Relaxed structures from a DFT study of interstitial H near the interface of amorphous HfO2 on amorphous InGa3Zn2O8

They can include metastable forms and reference structures, such as a clean host or a free molecule. Learned potentials proposed many of the starting structures, and made any amorphous part.

A periodic cell (Ga30HHf40In10O160Zn20, charge +1), relaxed in r2SCAN:
261
Lattice="11 0 0 0 11 0 0 0 25.96" pbc="T T T"
Ga 0.94 4.817 0.205
O 0.694 1.303 0.347
Ga 1.87 9.329 0.546
O 4.572 5.719 0.733
O 4.322 10.976 0.65
O 0.648 7.978 0.785
O 10.329 5.802 0.943
O 3.517 8.445 0.901
Zn 4.806 1.873 0.996
In 9.769 2.441 1.081
O 7.729 9.944 1.331
Zn 7.32 0.841 1.728
O 1.887 5.48 1.696
O 7.225 5.858 1.712
Zn 7.125 7.955 1.801
In 9.818 9.813 1.833
O 1.062 10.336 1.919
Ga 1.432 1.279 2.112
O 6.255 2.616 2.139
Zn 5.748 4.57 2.088
Ga 4.537 9.769 2.094
O 3.188 2.012 2.176
Ga 0.549 6.751 2.272
O 9.095 7.768 2.327
O 0.616 3.02 2.356
O 9.368 0.862 2.46
Ga 8.932 5.596 2.539
In 3.503 6.765 2.456
O 8.924 3.71 2.555
Zn 2.685 3.822 2.714
O 5.263 8.075 2.862
O 5.791 0.055 2.981
O 1.735 7.85 3.157
O 4.274 4.914 3.389
O 3.365 10.156 3.471
Zn 7.577 2.857 3.637
O 10.62 5.78 3.56
Zn 4.068 0.997 3.715
Ga 1.523 9.66 3.725
Ga 0.192 4.05 3.866
O 1.182 0.754 4.043
O 10.315 9.647 3.983
O 8.194 6.055 4.289
In 10.084 0.799 4.494
In 9.074 7.956 4.487
Ga 6.753 10.655 4.479
O 1.921 4.258 4.559
Ga 5.454 7.902 4.723
O 7.115 8.893 4.695
O 8.007 1.003 4.92
O 3.48 6.924 4.884
O 10.258 2.963 5.018
O 6.613 3.567 5.102
Ga 3.47 5.076 5.16
O 3.683 1.986 5.256
Ga 7.21 5.207 5.542
O 1.623 9.347 5.588
O 5.891 6.452 5.723
O 5.852 0.249 5.974
In 1.89 1.285 5.997
Ga 2.762 8.056 6.123
Zn 5.046 2.934 6.158
O 4.572 8.723 6.36
O 10.795 0.336 6.532
O 9.727 7.922 6.459
Zn 0.015 9.33 6.675
Ga 7.408 1.163 6.752
Ga 10.412 3.427 6.787
O 4.058 4.557 6.843
Ga 4.718 10.421 7.132
O 1.016 2.665 7.309
O 7.896 5.231 7.28
O 10.487 5.171 7.29
O 3.004 0.064 7.396
Zn 5.632 7.238 7.424
O 9.035 2.347 7.527
O 6.25 2.35 7.581
Ga 9.063 6.663 7.625
O 1.996 7.489 7.7
O 8.254 10.782 7.747
Ga 9.873 0.652 8.147
Zn 0.887 5.936 8.225
O 7.366 7.694 8.234
In 7.642 3.639 8.658
O 0.347 9.854 8.664
O 5.722 10.479 8.665
Ga 4.173 4.708 8.768
Ga 7.378 9.468 8.844
O 4.5 6.699 8.896
Ga 2.154 10.381 8.887
Zn 1.735 2.691 9.012
Zn 5.361 1.636 9.233
O 3.712 2.934 9.188
O 10.143 6.946 9.212
Ga 2.8 7.453 9.439
O 5.969 4.663 9.578
O 2.319 5.53 9.557
O 3.418 9.231 9.573
O 1.903 0.804 9.987
O 9.849 1.042 9.967
Ga 10.649 8.711 10.001
O 7.114 2.1 10.067
O 8.869 9.39 10.121
In 6.258 6.663 10.217
O 8.813 4.208 10.438
O 6.321 8.84 10.491
O 1.292 7.905 10.612
Ga 9.501 5.917 10.689
Ga 4.804 9.976 10.679
O 1.099 3.206 10.751
O 4.721 0.802 10.853
Ga 8.257 0.965 10.939
Zn 0.385 0.405 11.041
O 8.097 6.911 11.211
In 3.15 2.072 11.293
Ga 1.792 4.919 11.322
Zn 7.222 3.522 11.547
O 10.968 5.416 11.646
Ga 7.864 8.852 11.658
O 3.418 4.1 11.752
O 5.078 6.643 11.946
O 10.954 9.607 11.878
In 10.236 3.187 12.01
O 7.498 10.746 12.104
O 4.405 9.47 12.408
O 8.343 2.092 12.456
Ga 1.061 8.086 12.514
Ga 4.682 5.027 12.621
O 10.935 1.255 12.691
O 2.062 6.375 12.82
O 6.071 3.877 12.964
Zn 5.59 8.127 13.15
O 2.778 1.195 13.167
O 1.013 3.685 13.377
O 10.518 7.434 13.445
O 7.502 8.373 13.381
Zn 10.234 10.551 13.419
O 9.434 4.46 13.609
Zn 3.263 10.3 13.621
Hf 0.196 5.538 13.848
Hf 7.14 0.858 13.909
H 4.229 1.759 14.092
O 2.005 8.672 14.082
Hf 1.222 1.937 14.267
Zn 8.848 7.458 14.41
O 4.351 5.226 14.47
O 8.714 10.894 14.621
O 5.045 1.825 14.655
Hf 3.155 6.926 14.686
O 4.916 7.954 14.961
O 7.543 2.483 15.101
Hf 5.833 3.884 15.083
O 0.405 10.972 15.155
O 10.337 2.357 15.251
O 1.669 5.692 15.301
O 6.125 10.582 15.26
O 3.102 10.609 15.532
Hf 9.047 3.996 15.591
O 7.245 5.171 15.586
O 2.374 2.552 15.738
O 10.143 5.745 15.665
Hf 9.715 0.729 16.147
O 8.079 7.883 16.108
Hf 1.454 9.479 16.246
Hf 6.251 8.743 16.329
Hf 4.65 0.511 16.419
O 2.672 7.705 16.578
O 10.985 8.001 16.718
O 5.433 3.867 17.049
Hf 0.72 6.103 17.039
O 0.179 3.896 17.129
O 10.321 10.297 17.489
Hf 1.996 3.06 17.552
O 8.509 4.22 17.58
O 5.557 7.214 17.559
O 4.885 9.774 17.581
O 6.142 1.16 17.675
Hf 6.898 5.581 17.748
Hf 9.187 8.427 17.779
O 9.445 1.712 17.898
O 7.552 9.677 17.901
O 3.627 1.741 17.956
O 2.344 5.011 18.006
O 2.242 9.997 17.953
Hf 3.692 8.087 18.398
O 1.069 1.551 18.57
O 8.283 6.79 18.653
Hf 5.423 2.789 18.824
Hf 10.047 3.571 18.814
O 10.799 5.722 18.877
O 1.719 7.558 19.065
Hf 10.297 0.376 19.249
Hf 6.669 0.002 19.325
Hf 2.823 0.373 19.416
O 6.147 4.738 19.388
O 10.165 8.393 19.582
O 3.909 6.472 19.678
O 7.088 2.084 19.846
Hf 1.848 5.656 19.927
O 4.81 0.9 20.03
O 3.547 9.417 20.048
O 0.929 3.8 20.104
O 8.899 4.471 20.19
O 8.562 10.785 20.161
O 0.929 10.691 20.265
O 9.996 2.056 20.443
O 4.274 3.402 20.41
Hf 9.508 6.421 20.426
Hf 0.953 8.703 20.604
O 6.308 9.744 20.964
O 2.476 1.574 21.114
Hf 4.81 5.297 21.141
O 0.442 6.704 21.299
O 8.152 7.638 21.329
Hf 7.734 3.249 21.356
Hf 0.681 2.323 21.503
O 2.73 5.542 21.738
Hf 8.242 9.581 21.848
Hf 4.51 9.007 21.863
Hf 4.317 1.984 22.013
O 6.693 4.865 21.966
O 5.398 7.142 22.012
O 10.377 9.416 21.984
O 2.397 8.372 22.099
O 9.172 5.592 22.409
O 6.321 2.112 22.515
O 4.31 10.928 22.514
O 4.321 3.943 22.89
Hf 7.314 6.627 22.938
O 8.785 2.778 23
O 0.548 3.496 23.084
Hf 1.725 6.715 23.092
O 0.517 0.927 23.196
O 7.321 8.655 23.51
O 8.782 10.725 23.52
Hf 10.785 10.143 23.789
Hf 9.706 4.386 23.92
O 3.24 1.685 24.006
O 0.425 8.172 23.969
O 4.359 8.888 24.014
Hf 7.17 2.162 24.434
O 3.197 6.329 24.396
O 0.395 5.76 24.514
O 5.881 5.925 24.47
Hf 3.986 10.827 24.549
Hf 1.336 2.169 24.646
O 6.135 0.266 24.681
O 8.603 6.446 24.685
Hf 4.22 4.449 24.779
O 1.964 10.256 24.93
O 8.104 3.871 25.13
Hf 7.574 9.936 25.163
O 5.482 2.963 25.4
Hf 10.275 7.33 25.397
Hf 4.719 7.425 25.368
O 10.754 3.466 25.516
O 2.402 3.803 25.464
O 9.69 9.379 25.538
Zn 7.277 5.454 25.822
O 8.266 1.221 25.892
O 6.384 8.341 25.954

A periodic cell (Ga30HHf40In10O160Zn20, charge +1), relaxed in r2SCAN:
261
Lattice="11 0 0 0 11 0 0 0 25.96" pbc="T T T"
Ga 0.931 4.828 0.201
O 0.685 1.311 0.344
Ga 1.864 9.335 0.545
O 4.32 10.979 0.648
O 4.567 5.727 0.728
O 0.632 7.992 0.793
O 10.324 5.81 0.943
O 3.51 8.45 0.9
Zn 4.803 1.877 0.992
In 9.766 2.442 1.078
O 7.728 9.949 1.331
Zn 7.317 0.845 1.729
O 1.882 5.486 1.693
O 7.219 5.861 1.711
Zn 7.12 7.96 1.796
In 9.816 9.813 1.833
O 1.06 10.343 1.918
Ga 1.429 1.282 2.109
O 6.252 2.615 2.137
Zn 5.747 4.57 2.086
Ga 4.535 9.771 2.091
O 3.185 2.014 2.171
Ga 0.546 6.755 2.273
O 9.086 7.769 2.328
O 0.613 3.022 2.357
O 9.367 0.863 2.458
Ga 8.928 5.598 2.537
In 3.502 6.765 2.455
O 8.92 3.713 2.55
Zn 2.678 3.824 2.708
O 5.261 8.075 2.859
O 5.791 0.054 2.98
O 1.736 7.852 3.157
O 4.273 4.907 3.381
O 3.364 10.16 3.468
Zn 7.577 2.857 3.635
O 10.617 5.782 3.558
Zn 4.07 1.001 3.709
Ga 1.524 9.663 3.724
Ga 0.19 4.051 3.868
O 1.183 0.754 4.044
O 10.317 9.644 3.982
O 8.194 6.048 4.291
In 10.086 0.797 4.492
In 9.074 7.951 4.487
Ga 6.753 10.65 4.476
O 1.92 4.258 4.556
Ga 5.458 7.891 4.718
O 7.115 8.887 4.692
O 8.011 0.993 4.92
O 3.485 6.913 4.875
O 10.253 2.96 5.014
O 6.618 3.555 5.106
Ga 3.475 5.065 5.157
O 3.687 1.987 5.252
Ga 7.215 5.196 5.546
O 1.628 9.341 5.586
O 5.895 6.44 5.719
O 5.856 0.244 5.973
In 1.898 1.276 5.995
Ga 2.764 8.045 6.114
Zn 5.054 2.921 6.165
O 4.575 8.711 6.353
O 10.8 0.33 6.531
O 9.731 7.912 6.457
Zn 0.017 9.323 6.668
Ga 7.416 1.15 6.752
Ga 10.415 3.415 6.785
O 4.064 4.546 6.84
Ga 4.726 10.406 7.129
O 1.023 2.659 7.302
O 7.906 5.21 7.284
O 10.498 5.16 7.277
O 3.016 0.055 7.389
Zn 5.636 7.23 7.417
O 9.043 2.335 7.534
O 6.262 2.335 7.588
Ga 9.076 6.643 7.619
O 2.005 7.464 7.688
O 8.263 10.769 7.746
Ga 9.881 0.639 8.148
Zn 0.9 5.911 8.223
O 7.375 7.674 8.225
In 7.651 3.622 8.674
O 0.359 9.838 8.655
O 5.736 10.453 8.658
Ga 4.18 4.695 8.765
Ga 7.394 9.447 8.84
O 4.51 6.685 8.891
Ga 2.165 10.369 8.879
Zn 1.744 2.682 9.003
Zn 5.377 1.617 9.232
O 3.723 2.917 9.181
O 10.156 6.918 9.206
Ga 2.81 7.433 9.425
O 5.974 4.648 9.576
O 2.333 5.507 9.556
O 3.426 9.213 9.558
O 1.91 0.794 9.973
O 9.853 1.025 9.97
Ga 10.666 8.689 9.987
O 7.121 2.091 10.091
O 8.888 9.359 10.11
In 6.277 6.647 10.201
O 8.828 4.18 10.458
O 6.338 8.818 10.483
O 1.304 7.874 10.593
O 1.116 3.192 10.746
Ga 9.517 5.892 10.687
Ga 4.818 9.95 10.662
O 4.726 0.773 10.833
Zn 0.396 0.396 11.031
Ga 8.267 0.948 10.95
O 8.112 6.885 11.201
In 3.167 2.058 11.274
Ga 1.806 4.896 11.33
Zn 7.251 3.493 11.585
O 3.445 4.089 11.746
O 10.98 5.4 11.653
Ga 7.885 8.821 11.652
O 5.105 6.625 11.938
O 10.991 9.593 11.854
In 10.264 3.162 12.033
O 7.519 10.708 12.09
O 4.405 9.435 12.388
O 8.364 2.057 12.485
Ga 1.074 8.07 12.491
Ga 4.711 5.014 12.603
O 10.991 1.243 12.696
O 2.075 6.374 12.819
O 6.099 3.865 13.004
Zn 5.602 8.11 13.144
O 2.856 1.208 13.163
O 1.054 3.686 13.364
O 10.533 7.429 13.437
O 7.508 8.337 13.373
Zn 10.339 10.508 13.44
O 9.458 4.421 13.64
Zn 3.297 10.307 13.597
Hf 0.202 5.528 13.85
Hf 7.234 0.75 13.94
H 4.365 1.769 14.085
O 2.003 8.687 14.066
Hf 1.287 1.933 14.271
Zn 8.877 7.495 14.435
O 4.335 5.231 14.464
O 8.779 10.719 14.584
O 5.157 1.842 14.682
Hf 3.131 6.954 14.678
O 4.902 7.937 14.949
Hf 5.731 3.925 15.096
O 0.394 0.008 15.163
O 7.863 2.155 15.295
O 10.472 2.406 15.268
O 1.664 5.705 15.31
O 6.12 10.543 15.264
O 3.093 10.649 15.5
Hf 9.114 3.994 15.641
O 7.253 5.057 15.567
O 2.45 2.619 15.711
O 10.143 5.782 15.664
Hf 9.595 0.859 16.081
O 8.045 7.842 16.128
Hf 1.437 9.522 16.206
Hf 6.223 8.717 16.345
Hf 4.655 0.502 16.422
O 2.642 7.722 16.57
O 10.964 8.062 16.715
Hf 0.723 6.167 17.047
O 5.399 3.861 17.057
O 0.173 3.95 17.123
Hf 1.996 3.097 17.517
O 4.818 9.758 17.55
O 10.13 10.369 17.453
O 8.523 4.278 17.601
O 5.519 7.189 17.552
O 6.122 1.148 17.69
Hf 6.908 5.587 17.764
Hf 9.15 8.47 17.779
O 3.609 1.749 17.947
O 9.454 1.808 17.881
O 7.456 9.635 17.935
O 2.168 10.049 17.931
O 2.339 5.032 18.015
Hf 3.664 8.086 18.394
O 1.057 1.608 18.567
O 8.257 6.815 18.675
Hf 5.401 2.789 18.834
Hf 10.066 3.617 18.837
O 10.792 5.752 18.877
O 1.698 7.57 19.044
Hf 10.274 0.43 19.193
Hf 6.654 0.007 19.346
Hf 2.791 0.402 19.404
O 6.138 4.745 19.386
O 10.153 8.413 19.567
O 3.893 6.495 19.692
O 7.07 2.095 19.847
Hf 1.833 5.674 19.938
O 4.787 0.914 20.033
O 3.51 9.436 20.03
O 0.904 3.833 20.137
O 8.557 10.799 20.145
O 8.887 4.5 20.2
O 0.888 10.727 20.245
O 9.968 2.084 20.44
O 4.258 3.419 20.412
Hf 9.495 6.451 20.426
Hf 0.935 8.737 20.587
O 6.293 9.764 20.98
O 2.457 1.59 21.111
Hf 4.8 5.312 21.151
Hf 7.724 3.264 21.348
O 0.435 6.735 21.294
O 8.142 7.663 21.331
Hf 0.654 2.321 21.505
O 2.719 5.561 21.746
Hf 8.24 9.604 21.848
Hf 4.483 9.021 21.856
Hf 4.3 1.997 22.012
O 6.686 4.884 21.965
O 5.387 7.161 22.013
O 10.372 9.425 21.985
O 2.379 8.398 22.09
O 9.167 5.621 22.417
O 6.306 2.128 22.512
O 4.288 10.939 22.51
O 4.311 3.959 22.89
Hf 7.307 6.646 22.941
O 8.773 2.792 22.994
O 0.533 3.499 23.086
Hf 1.713 6.739 23.091
O 0.512 0.934 23.196
O 7.325 8.673 23.513
O 8.779 10.744 23.519
Hf 10.78 10.152 23.791
Hf 9.697 4.397 23.916
O 3.231 1.696 24.006
O 0.419 8.185 23.976
O 4.35 8.899 24.006
Hf 7.159 2.174 24.428
O 3.184 6.345 24.397
O 0.385 5.772 24.511
O 5.872 5.939 24.466
Hf 3.979 10.837 24.546
Hf 1.327 2.182 24.644
O 6.126 0.277 24.674
O 8.589 6.463 24.693
Hf 4.21 4.463 24.781
O 1.958 10.264 24.93
O 8.094 3.882 25.123
Hf 7.569 9.952 25.164
O 5.473 2.975 25.398
Hf 10.265 7.338 25.399
Hf 4.71 7.438 25.364
O 10.743 3.477 25.516
O 2.393 3.814 25.461
O 9.683 9.39 25.536
Zn 7.265 5.462 25.82
O 8.255 1.229 25.889
O 6.371 8.359 25.953

A periodic cell (Ga30HHf40In10O160Zn20, net moment 1 μB), relaxed in r2SCAN:
261
Lattice="11 0 0 0 11 0 0 0 25.96" pbc="T T T"
Ga 0.906 4.815 0.21
O 0.668 1.304 0.336
Ga 1.843 9.328 0.543
O 4.288 10.978 0.639
O 4.541 5.714 0.717
O 0.643 7.955 0.759
O 10.298 5.798 0.936
O 3.493 8.447 0.892
Zn 4.777 1.873 1.002
In 9.733 2.448 1.08
O 7.695 9.948 1.324
Zn 7.293 0.847 1.734
O 1.858 5.481 1.694
O 7.192 5.866 1.708
Zn 7.095 7.962 1.806
In 9.784 9.821 1.836
O 1.024 10.333 1.903
Ga 1.398 1.282 2.109
O 6.231 2.618 2.127
Zn 5.727 4.571 2.107
Ga 4.508 9.774 2.091
O 3.155 2.016 2.166
O 0.58 3.028 2.342
Ga 0.516 6.753 2.268
O 9.075 7.772 2.312
O 9.332 0.868 2.454
O 8.882 3.716 2.546
Ga 8.897 5.599 2.542
In 3.471 6.771 2.464
Zn 2.663 3.824 2.716
O 5.234 8.079 2.853
O 5.754 0.058 2.974
O 1.699 7.859 3.146
O 4.247 4.923 3.384
O 3.325 10.16 3.456
Zn 7.553 2.844 3.645
O 10.588 5.782 3.553
Zn 4.03 0.996 3.716
Ga 1.482 9.667 3.724
Ga 0.165 4.052 3.864
O 1.151 0.761 4.028
O 10.292 9.652 3.976
O 8.159 6.066 4.282
In 10.052 0.805 4.498
O 1.894 4.264 4.549
In 9.048 7.964 4.487
Ga 6.72 10.664 4.478
Ga 5.425 7.913 4.721
O 7.088 8.9 4.68
O 7.97 1.021 4.911
O 3.439 6.928 4.879
O 10.22 2.973 5.013
O 6.57 3.581 5.085
O 3.651 1.997 5.247
Ga 3.442 5.082 5.165
Ga 7.175 5.215 5.537
O 1.591 9.353 5.586
O 5.854 6.459 5.718
O 5.824 0.251 5.978
In 1.859 1.292 5.998
Ga 2.73 8.062 6.127
Zn 5.016 2.94 6.154
O 4.541 8.729 6.359
O 10.768 0.348 6.533
O 9.693 7.935 6.462
Zn 10.985 9.341 6.681
Ga 7.38 1.171 6.754
Ga 10.379 3.437 6.785
O 4.026 4.56 6.849
Ga 4.687 10.426 7.138
O 0.993 2.693 7.301
O 7.852 5.241 7.279
O 10.449 5.188 7.277
O 2.975 0.075 7.402
Zn 5.601 7.244 7.423
O 9.006 2.355 7.531
O 6.216 2.358 7.58
Ga 9.032 6.668 7.623
O 1.964 7.5 7.707
O 8.224 10.79 7.753
Ga 9.845 0.66 8.156
Zn 0.859 5.939 8.213
O 7.331 7.7 8.247
In 7.61 3.647 8.656
O 0.309 9.866 8.673
O 5.686 10.489 8.679
Ga 4.142 4.709 8.773
O 4.47 6.699 8.901
Ga 7.346 9.478 8.851
Ga 2.121 10.388 8.89
Zn 1.696 2.69 9.012
Zn 5.326 1.633 9.233
O 3.677 2.934 9.202
O 10.11 6.95 9.217
Ga 2.77 7.458 9.446
O 5.937 4.658 9.609
O 2.284 5.535 9.561
O 3.385 9.237 9.584
O 1.872 0.808 10.001
O 9.813 1.056 9.982
Ga 10.615 8.711 10.001
O 7.08 2.101 10.065
O 8.836 9.4 10.134
In 6.23 6.67 10.218
O 8.782 4.21 10.452
O 6.285 8.846 10.506
O 1.259 7.913 10.624
Ga 9.467 5.924 10.69
Ga 4.769 9.984 10.685
O 1.055 3.211 10.752
O 4.702 0.811 10.877
Ga 8.215 0.965 10.943
Zn 0.348 0.408 11.047
O 8.065 6.916 11.23
In 3.12 2.077 11.293
Ga 1.749 4.923 11.313
Zn 7.161 3.526 11.529
O 10.936 5.431 11.656
Ga 7.83 8.853 11.666
O 3.369 4.105 11.771
O 10.922 9.617 11.898
In 10.188 3.191 11.996
O 5.043 6.649 11.951
O 7.463 10.748 12.118
O 4.358 9.475 12.415
O 8.285 2.097 12.465
Ga 1.023 8.097 12.522
Ga 4.642 5.034 12.619
O 10.89 1.266 12.701
O 2.027 6.391 12.837
O 6.029 3.88 12.97
Zn 5.548 8.134 13.148
O 2.739 1.204 13.176
O 0.971 3.692 13.385
O 7.457 8.383 13.395
Zn 10.183 10.562 13.419
O 10.487 7.442 13.466
O 9.394 4.468 13.608
Zn 3.218 10.311 13.621
Hf 7.101 0.869 13.903
Hf 0.162 5.542 13.851
H 4.187 1.759 14.095
O 1.963 8.683 14.102
Hf 1.18 1.947 14.267
Zn 8.81 7.472 14.405
O 4.311 5.231 14.473
O 8.673 10.907 14.632
O 5.004 1.827 14.658
Hf 3.116 6.928 14.687
O 4.879 7.955 14.966
O 7.496 2.495 15.103
Hf 5.787 3.888 15.082
O 0.369 10.982 15.168
O 10.293 2.366 15.26
O 1.636 5.691 15.307
O 6.088 10.584 15.264
O 3.068 10.614 15.538
Hf 8.998 4.002 15.577
O 7.198 5.179 15.588
O 2.336 2.554 15.744
O 10.113 5.739 15.674
O 8.046 7.883 16.11
Hf 9.682 0.733 16.152
Hf 1.421 9.48 16.242
Hf 6.216 8.744 16.324
Hf 4.619 0.511 16.419
O 2.636 7.704 16.584
O 10.951 8.003 16.722
Hf 0.687 6.104 17.04
O 0.155 3.895 17.141
O 5.394 3.866 17.052
O 10.28 10.297 17.496
Hf 1.967 3.061 17.558
O 8.476 4.221 17.575
O 5.524 7.214 17.561
O 4.852 9.772 17.581
O 6.112 1.159 17.678
Hf 6.864 5.581 17.747
Hf 9.152 8.427 17.78
O 9.411 1.711 17.906
O 7.517 9.676 17.906
O 3.596 1.74 17.96
O 2.316 5.014 18.008
O 2.209 9.995 17.954
Hf 3.659 8.088 18.397
O 1.038 1.547 18.573
O 8.249 6.789 18.654
Hf 5.391 2.788 18.825
Hf 10.012 3.57 18.809
O 10.767 5.723 18.878
O 1.687 7.56 19.068
Hf 6.638 0.002 19.328
Hf 10.267 0.376 19.253
Hf 2.792 0.37 19.416
O 6.113 4.738 19.388
O 10.131 8.393 19.583
O 3.876 6.474 19.681
O 7.058 2.085 19.845
Hf 1.816 5.657 19.927
O 4.78 0.899 20.03
O 3.518 9.417 20.048
O 0.899 3.8 20.099
O 8.863 4.471 20.184
O 8.531 10.787 20.163
O 0.9 10.689 20.267
O 9.964 2.058 20.446
O 4.241 3.402 20.41
Hf 9.476 6.42 20.425
Hf 0.92 8.701 20.607
O 6.278 9.745 20.967
O 2.446 1.576 21.111
Hf 4.777 5.296 21.145
O 0.409 6.703 21.298
O 8.121 7.637 21.325
Hf 7.704 3.249 21.356
Hf 0.649 2.325 21.502
O 2.696 5.539 21.738
Hf 8.213 9.579 21.849
Hf 4.478 9.006 21.864
Hf 4.284 1.986 22.016
O 6.662 4.864 21.964
O 5.369 7.142 22.009
O 10.347 9.417 21.981
O 2.366 8.369 22.097
O 9.14 5.589 22.401
O 6.29 2.111 22.508
O 4.274 10.928 22.508
O 4.291 3.946 22.89
Hf 7.284 6.625 22.938
O 8.751 2.782 23.002
O 0.514 3.501 23.077
Hf 1.692 6.711 23.095
O 0.485 0.929 23.191
O 7.301 8.652 23.509
O 8.755 10.726 23.515
Hf 10.758 10.142 23.79
Hf 9.67 4.393 23.925
O 3.206 1.684 23.998
O 0.387 8.168 23.958
O 4.332 8.888 24.009
Hf 7.136 2.159 24.432
O 3.171 6.334 24.387
O 0.362 5.758 24.509
O 5.856 5.926 24.462
Hf 3.951 10.825 24.546
Hf 1.303 2.174 24.641
O 6.101 0.261 24.666
O 8.578 6.427 24.677
Hf 4.191 4.452 24.786
O 1.929 10.248 24.918
O 8.072 3.865 25.135
Hf 7.546 9.943 25.164
O 5.449 2.958 25.388
Hf 10.244 7.33 25.398
Hf 4.692 7.426 25.372
O 10.721 3.464 25.509
O 2.369 3.808 25.454
O 9.663 9.377 25.531
Zn 7.242 5.45 25.825
O 8.234 1.21 25.877
O 6.36 8.34 25.944
